Relaxed surfaces of MgHfO3 (R-3)

Miller indices refer to the conventional cell with roughly a = 5.4 Å, c = 14.1 Å. A slab's termination, or an adsorbate's site, needn't be the most stable one. Unless it was free, the lattice is the bulk crystal's, which may come from another functional.

A (0001) slab with H added as an adsorbate (1 H, 4 Hf, 4 Mg and 12 O atoms, net moment 1 μB), relaxed in r2SCAN with the first 6 atoms held:
21
Lattice="5.3029 0 0 -2.6514 4.5924 0 0 0 23.8004" pbc="T T F"
Mg 2.651 4.592 6.849
O 1.867 0.085 7.139
O 4.297 1.575 7.142
O 1.79 2.932 7.14
Hf 0 3.063 8.004
Hf 2.651 1.531 8.492
O 0.835 1.674 9.435
O -1.622 3.041 9.417
O 0.787 4.48 9.432
Mg 2.65 4.585 10.339
Mg 0.001 3.075 10.96
O 1.589 0.033 11.848
O 4.437 1.418 11.845
O 1.906 3.225 11.839
Hf 2.576 1.523 12.746
Hf 5.231 0.108 13.268
O 3.46 0.168 14.101
O 0.964 1.608 14.052
O 3.439 3.026 14.304
H 2.979 2.77 15.134
Mg 0.14 3.139 15.086

A (0001) slab (4 Hf, 4 Mg and 12 O atoms), relaxed in r2SCAN with the first 6 atoms held:
20
Lattice="5.3029 0 0 -2.6514 4.5924 0 0 0 23.8004" pbc="T T F"
Mg 2.651 4.592 6.849
O 1.867 0.085 7.139
O 4.297 1.575 7.142
O 1.79 2.932 7.14
Hf 0 3.063 8.004
Hf 2.651 1.531 8.492
O 0.831 1.669 9.428
O -1.622 3.04 9.426
O 0.793 4.478 9.429
Mg 0 0.001 10.357
Mg 0.002 3.062 10.935
O 1.624 0.024 11.866
O 4.474 1.393 11.864
O 1.862 3.179 11.863
Hf 2.654 1.533 12.799
Hf 0.003 0.001 13.289
O 1.01 1.491 14.149
O 3.513 0.131 14.151
O 3.44 2.977 14.153
Mg 0.003 3.064 14.444
